Relaxed point defects in SnGe9 (P-1)

Each is one defect in a periodic cell, named by the atoms that it adds and removes. Nearby atoms may have rearranged, and its site needn't be the most stable one. Unless it was free, the lattice is the bulk crystal's, which may come from another functional.

Sn in place of one Ge atom (Ge107Sn13, charge +1, atomic moments summing to 0.7 μB), relaxed in r2SCAN:
120
Lattice="-10.5831 -2.9802 -9.7505 -4.7047 9.9461 9.7467 1.1736 10.9415 -9.7515" pbc="T T T"
Ge -7.627 7.574 -16.127
Ge -10.001 3.682 -14.939
Ge -11.215 10.659 -14.917
Ge -8.847 7.451 -13.996
Ge -8.811 5.087 -13.281
Ge -9.982 12.075 -13.301
Ge -7.667 11.225 -13.052
Ge -7.657 8.847 -12.336
Ge -5.35 8.025 -12.193
Ge -5.297 5.687 -11.481
Ge -6.473 12.657 -11.462
Ge -11.195 11.96 -11.163
Ge -4.15 11.958 -11.168
Ge -10.024 4.984 -11.147
Sn -10.019 2.494 -10.354
Sn -11.189 9.47 -10.365
Sn -4.134 9.468 -10.364
Sn -12.363 16.425 -10.365
Ge -7.535 1.698 -10.136
Ge -8.727 8.632 -10.109
Ge -1.669 8.63 -10.102
Ge -9.899 15.593 -10.107
Ge -8.917 6.3 -9.392
Ge -10.093 13.261 -9.393
Sn -6.457 5.464 -9.134
Sn -7.631 12.429 -9.118
Ge -6.45 2.974 -8.333
Ge -7.626 9.932 -8.338
Ge -0.566 9.926 -8.329
Ge -11.211 2.311 -8.018
Ge -12.357 9.244 -8.02
Ge -5.3 9.248 -8.019
Ge -13.537 16.166 -8.023
Ge -11.249 -0.015 -7.306
Ge -12.294 6.903 -7.318
Ge -5.239 6.909 -7.306
Ge -13.478 13.837 -7.308
Ge -6.414 13.87 -7.295
Sn -8.804 -0.877 -7.173
Ge -9.984 6.086 -7.166
Ge -2.93 6.086 -7.165
Ge -11.16 13.042 -7.167
Ge -4.106 13.046 -7.163
Ge -9.985 3.722 -6.417
Ge -2.926 3.721 -6.419
Ge -11.155 10.678 -6.425
Ge -4.102 10.68 -6.42
Ge -7.656 2.899 -6.184
Ge -8.841 9.819 -6.2
Ge -1.788 9.821 -6.196
Ge -9.997 16.759 -6.192
Ge -8.802 7.45 -5.479
Ge -1.747 7.447 -5.479
Ge -9.967 14.399 -5.479
Ge -2.953 14.417 -5.462
Ge -7.567 0.567 -5.387
Ge -5.264 -0.28 -5.169
Ge -13.53 6.669 -5.213
Ge -6.463 6.688 -5.189
Ge -7.641 13.625 -5.183
Ge -6.454 4.303 -4.55
Ge -7.637 11.232 -4.56
Ge -0.589 11.236 -4.556
Ge -8.822 18.204 -4.556
Ge -11.191 3.504 -4.272
Ge -4.126 3.499 -4.27
Ge -12.363 10.46 -4.28
Ge -5.303 10.462 -4.271
Ge -6.488 17.425 -4.269
Ge -12.324 8.079 -3.585
Ge -5.254 8.094 -3.555
Ge -4.072 1.13 -3.535
Ge -6.461 15.054 -3.541
Ge -10.012 7.228 -3.337
Ge -2.948 7.226 -3.333
Ge -11.187 14.201 -3.343
Ge -4.151 14.198 -3.32
Ge -10.01 4.866 -2.585
Ge -2.949 4.864 -2.582
Ge -11.176 11.842 -2.609
Ge -4.133 11.831 -2.583
Ge -5.304 18.786 -2.581
Ge -7.7 4.047 -2.447
Ge -0.641 4.038 -2.443
Ge -8.872 11.004 -2.45
Ge -1.821 11.009 -2.444
Ge -2.995 17.964 -2.446
Ge -8.793 8.66 -1.752
Ge -0.569 1.701 -1.725
Ge -1.759 8.668 -1.738
Ge -2.937 15.625 -1.73
Ge -13.533 7.963 -1.457
Ge -6.474 7.975 -1.426
Ge -7.68 14.946 -1.41
Sn -6.486 5.487 -0.614
Sn -7.666 12.454 -0.618
Ge -4.023 4.649 -0.357
Ge -5.206 11.611 -0.359
Ge -12.376 9.297 0.227
Ge -4.228 2.314 0.351
Ge -5.401 9.284 0.353
Ge -6.567 16.243 0.355
Sn -1.775 1.471 0.602
Sn -9.945 8.443 0.593
Sn -2.938 8.456 0.602
Sn -4.108 15.387 0.611
Ge -9.975 5.957 1.413
Ge -2.946 5.975 1.411
Ge -4.103 12.903 1.414
Ge -7.65 5.268 1.737
Ge -8.829 12.234 1.73
Ge -8.77 9.896 2.444
Ge -6.462 9.071 2.586
Ge -6.459 6.707 3.335
Ge -4.147 5.846 3.556
Ge -5.319 12.804 3.552
Ge -5.282 10.434 4.275
Ge -2.941 7.26 5.191
Ge -4.116 14.215 5.191
Ge -6.472 10.212 6.432
